Computed properties of Cs2VBr4I2 (I4/mmm)

This crystal was built from Rb2NbBr4I2 (Fmmm; itself a constructed crystal) by replacing Rb by Cs, then replacing Nb by V.

We optimised the atoms and lattice with plane-wave r2SCAN in VASP, keeping the symmetry. For comparison we relaxed it with PBEsol (Quantum ESPRESSO).

Computing times, on virtual CPUs of a shared Intel Xeon server
Method | k-points | One run
r2SCAN (VASP) | 5×5×5 | not given
r2SCAN (GPAW) | 5×5×5 | 13 min on 8 CPUs
PBEsol (Quantum ESPRESSO) | 5×5×5 | not given
r2SCAN-L (VASP) | 5×5×5 | not given
PBEsol+DMFT (w2dynamics) | 6×6×6 | not given
One run is the wall time to compute the 9-atom cell from scratch, at fixed geometry with those k-points, plus any analysis of its bands, orbitals and charges, which differs between methods. DMFT's k-points and times are for primitive cells, which can have fewer atoms, and one run covers its bands and all the iterations of its loop.

r2SCAN tends to overstate a metal's moments. r2SCAN often misses the gap of magnetic compounds like this one. The formation energy's elemental references include the Br2 molecule and the I2 molecule. The density of states is a broadened average over interpolated bands, and can be 20% or more from the value at the Fermi level itself. The spins were started parallel, and another order may lie lower.

The crystal is tetragonal (I4/mmm). Its primitive cell in JSON:
{"lattice_angstrom": [[0.0, 5.6083, 5.3574], [5.6083, 0.0, 5.3574], [5.6083, 5.6083, 0.0]], "species": ["Br", "Br", "Br", "Br", "Cs", "Cs", "V", "I", "I"], "fractional": [[0.7781, 0.2219, 0.2219], [0.2219, 0.7781, 0.7781], [0.2219, 0.7781, 0.2219], [0.7781, 0.2219, 0.7781], [0.25, 0.25, 0.25], [0.75, 0.75, 0.75], [0.0, 0.0, 0.0], [0.2571, 0.2571, 0.7429], [0.7429, 0.7429, 0.2571]]}

Property | Method and value
Formation energy (eV/atom) | r2SCAN gives −1.507, PBEsol gives −1.342
Spin moment per atom (μB) | r2SCAN gives 0.11, PBEsol gives 0.11
Volume per atom (Å³) | r2SCAN gives 37.45, PBEsol gives 34.77
Density of states at E_F (states/eV per atom) | r2SCAN gives 0.65, PBEsol gives 0.76

It has no band gap in r2SCAN, and the states at the Fermi level are mainly V d and I p. The hybrid HSE06 in the program VASP has no result, as it failed a test of convergence. Dynamical mean-field theory (PBEsol+DMFT in w2dynamics; U = 5.8 eV and J = 0.64 eV on V d; a static U of 3 eV on Br p and 3 eV on I p) describes the paramagnet at 600 K. Such results depend on U and J, and some true Mott insulators stay metals. The paramagnet is a bad metal, in which d electrons of V scatter too strongly to form quasiparticles, so it has no mass enhancement. It has unscreened d moments of up to 1.2 μB.

At 0 K, the machine-learned potential SevenNet-l3i5 finds no imaginary vibration in a supercell of 72 atoms.